Relaxed structures: Fdd2 PtF4(100) on Pbcn MgNb2O6(100)

2 cells of PtF4(100) on 2 of MgNb2O6(100), with [001] along [010]; the film is strained by +4.5% and +2.7% in the plane and −3.0% along its normal. The learned potential PET-MAD placed the film on the substrate, for up to three pairs of terminations. DFT then relaxed up to 6 Å on each side of the interface, with the rest of the substrate held and the rest of the film rigid, and the same atoms of each slab alone.

The interface (64 F, 12 Mg, 24 Nb, 72 O and 16 Pt atoms), relaxed in r2SCAN+rVV10:
188
Lattice="0 5.6844 0 -10.0287 0 0 0 0 53.76" pbc="T T F"
Mg -6.031 4.141 6.881
Mg -1.016 4.141 6.881
O -6.835 2.431 7.22
O -1.82 2.431 7.22
O -9.977 0.307 7.439
O -4.963 0.307 7.439
O -9.361 3.428 7.398
O -4.347 3.428 7.398
O -7.368 5.32 7.498
O -2.354 5.32 7.498
Nb -6.323 1.192 8.388
Nb -1.309 1.192 8.388
Nb -8.807 4.658 8.562
Nb -3.793 4.658 8.562
O -7.974 0.807 9.624
O -2.959 0.807 9.624
O -5.458 4.962 9.703
O -0.444 4.962 9.703
O -5.413 2.15 9.841
O -0.399 2.15 9.841
O -7.903 3.562 9.88
O -2.888 3.562 9.88
Nb -8.795 1.805 11.071
Nb -3.781 1.805 11.071
Nb -6.276 3.886 11.081
Nb -1.262 3.886 11.081
O -7.161 2.243 11.986
O -2.147 2.243 11.986
O -9.669 3.442 11.986
O -4.654 3.442 11.986
O -9.587 0.645 12.209
O -4.572 0.645 12.209
O -7.08 5.04 12.209
O -2.065 5.04 12.209
Mg -6.268 0.938 13.33
Mg -1.254 0.938 13.33
Mg -8.775 4.747 13.33
Mg -3.761 4.747 13.33
O -7.963 0.645 14.451
O -2.949 0.645 14.451
O -5.456 5.04 14.451
O -0.442 5.04 14.451
O -5.375 2.243 14.674
O -0.36 2.243 14.674
O -7.882 3.442 14.674
O -2.867 3.442 14.674
Nb -8.765 1.794 15.586
Nb -3.751 1.794 15.586
Nb -6.258 3.89 15.586
Nb -1.244 3.89 15.586
O -7.118 2.14 16.786
O -2.104 2.14 16.786
O -9.625 3.544 16.786
O -4.611 3.544 16.786
O -9.625 0.702 16.952
O -4.611 0.702 16.952
O -7.118 4.982 16.952
O -2.104 4.982 16.952
Nb -6.258 1.048 18.152
Nb -1.244 1.048 18.152
Nb -8.765 4.636 18.152
Nb -3.751 4.636 18.152
O -7.882 0.6 19.064
O -2.867 0.6 19.064
O -5.375 5.085 19.064
O -0.36 5.085 19.064
O -5.456 2.197 19.288
O -0.442 2.197 19.288
O -7.963 3.487 19.288
O -2.949 3.487 19.288
Mg -8.775 1.904 20.408
Mg -3.761 1.904 20.408
Mg -6.268 3.78 20.408
Mg -1.254 3.78 20.408
O -7.08 2.197 21.529
O -2.065 2.197 21.529
O -9.587 3.487 21.529
O -4.572 3.487 21.529
O -9.669 0.6 21.753
O -4.654 0.6 21.753
O -7.161 5.085 21.753
O -2.147 5.085 21.753
Nb -6.284 1.046 22.675
Nb -1.269 1.042 22.674
Nb -8.783 4.624 22.686
Nb -3.776 4.631 22.685
O -7.908 0.675 23.863
O -2.905 0.687 23.856
O -5.408 4.999 23.877
O -0.387 4.977 23.878
O -5.419 2.145 24.033
O -7.908 3.562 24.022
O -2.88 3.563 24.008
O -0.386 2.095 24.059
Nb -8.77 1.714 25.306
Nb -3.778 1.774 25.264
Nb -1.237 3.84 25.262
Nb -6.275 3.876 25.274
O -2.156 2.249 26.078
O -7.146 2.252 26.085
O -9.645 3.344 26.193
O -4.611 3.435 26.156
O -9.397 0.513 26.449
O -4.471 0.613 26.408
O -7.055 4.904 26.497
O -1.984 4.906 26.469
Mg -3.726 4.804 27.347
Mg -8.783 4.615 27.423
F -0.738 1.89 28.609
F -5.26 4.639 28.618
F -7.808 3.399 28.794
F -0.03 4.892 28.978
F -2.814 5.656 28.989
F -5.43 1.963 29.223
Pt -1.169 0.53 29.832
Pt -6.209 3.549 29.865
F -7.014 5.357 30.416
F -9.509 1.184 30.728
F -2.338 1.933 30.674
F -4.531 3.886 30.903
F -1.587 4.717 31.126
F -7.242 2.517 31.205
Pt -7.896 0.72 31.875
Pt -2.88 3.413 31.989
F -8.664 4.843 32.591
F -3.869 2.095 32.896
F -6.232 0.52 33.03
F -1.161 0.689 33.119
F -1.21 3.35 33.119
F -8.739 1.998 33.18
F -6.201 3.526 33.158
F -3.718 4.873 33.163
Pt -0.356 1.952 34.254
Pt -5.37 4.794 34.254
F -4.486 0.607 35.346
F -9.501 3.449 35.346
F -9.54 0.684 35.367
F -1.977 2.029 35.388
F -7.034 2.104 35.366
F -4.525 3.526 35.367
F -6.991 4.871 35.388
F -2.019 4.946 35.366
Pt -2.864 0.53 36.478
Pt -7.879 3.373 36.478
F -1.261 0.581 37.629
F -6.141 0.688 37.581
F -3.767 2.005 37.581
F -8.65 2.107 37.625
F -6.275 3.423 37.629
F -1.127 3.53 37.581
F -8.781 4.847 37.581
F -3.636 4.949 37.625
Pt -5.37 1.952 38.732
Pt -0.356 4.794 38.732
F -9.501 0.607 39.824
F -4.525 0.684 39.844
F -2.019 2.104 39.843
F -4.486 3.449 39.824
F -9.54 3.526 39.844
F -7.034 4.946 39.843
F -6.991 2.029 39.866
F -1.977 4.871 39.866
Pt -7.879 0.53 40.956
Pt -2.864 3.373 40.956
F -3.669 2.072 42.04
F -8.683 4.914 42.04
F -6.26 0.587 42.077
F -8.752 1.99 42.09
F -1.246 3.429 42.077
F -3.738 4.832 42.09
F -1.143 0.595 42.208
F -6.157 3.437 42.208
Pt -0.353 1.981 43.209
Pt -5.367 4.823 43.209
F -4.585 0.728 44.195
F -9.6 3.57 44.195
F -1.973 2.158 44.324
F -6.987 5 44.324
F -9.551 0.748 44.37
F -4.536 3.59 44.37
F -7.211 2.338 44.596
F -2.197 5.181 44.596
Pt -3.056 0.886 45.498
Pt -8.071 3.728 45.498
F -9.138 2.787 46.697
F -4.123 5.63 46.697
F -1.749 1.152 46.809
F -6.764 3.994 46.809

The strained slab of Fdd2 PtF4(100) alone (64 F and 16 Pt atoms), relaxed in r2SCAN+rVV10:
80
Lattice="0 5.6844 0 -10.0287 0 0 0 0 32" pbc="T T F"
F -0.421 1.672 6.882
F -5.436 4.513 6.882
F -2.783 0.361 7.34
F -7.798 3.203 7.341
F -5.385 1.9 7.63
F -0.369 4.744 7.629
Pt -1.173 0.625 8.232
Pt -6.187 3.466 8.233
F -1.987 2.487 8.83
F -7.002 5.328 8.831
F -9.446 1.167 9.207
F -4.432 4.008 9.207
F -7.043 2.377 9.717
F -2.027 5.219 9.716
Pt -7.874 0.653 10.253
Pt -2.859 3.496 10.253
F -3.685 1.927 10.921
F -8.7 4.769 10.922
F -6.21 0.483 11.376
F -1.195 3.326 11.376
F -1.109 0.662 11.536
F -6.124 3.504 11.536
F -8.684 1.942 11.568
F -3.67 4.785 11.568
Pt -0.321 1.961 12.615
Pt -5.335 4.803 12.615
F -4.452 0.615 13.707
F -9.505 0.692 13.728
F -1.942 2.037 13.749
F -6.999 2.112 13.727
F -9.466 3.457 13.707
F -4.491 3.534 13.728
F -6.956 4.879 13.749
F -1.985 4.954 13.727
Pt -2.83 0.539 14.839
Pt -7.844 3.381 14.839
F -6.107 0.696 15.942
F -3.732 2.013 15.942
F -1.092 3.538 15.942
F -8.746 4.856 15.942
F -1.226 0.589 15.99
F -8.616 2.115 15.986
F -6.24 3.431 15.99
F -3.601 4.957 15.986
Pt -5.335 1.961 17.093
Pt -0.321 4.803 17.093
F -9.466 0.615 18.185
F -4.491 0.692 18.205
F -6.956 2.037 18.227
F -1.985 2.112 18.204
F -9.505 3.534 18.205
F -4.452 3.457 18.185
F -1.942 4.879 18.227
F -6.999 4.954 18.204
Pt -7.844 0.539 19.317
Pt -2.83 3.381 19.317
F -6.226 0.596 20.438
F -3.634 2.08 20.401
F -1.211 3.438 20.438
F -8.648 4.923 20.401
F -8.717 1.998 20.451
F -3.703 4.84 20.451
F -1.108 0.604 20.569
F -6.122 3.446 20.569
Pt -0.318 1.99 21.57
Pt -5.333 4.832 21.57
F -4.551 0.737 22.556
F -9.565 3.579 22.556
F -9.516 0.756 22.731
F -1.938 2.166 22.685
F -4.501 3.598 22.731
F -6.953 5.008 22.685
F -7.176 2.347 22.957
F -2.162 5.189 22.957
Pt -3.022 0.895 23.859
Pt -8.036 3.737 23.859
F -9.103 2.796 25.058
F -4.089 5.638 25.058
F -1.715 1.161 25.17
F -6.729 4.003 25.17
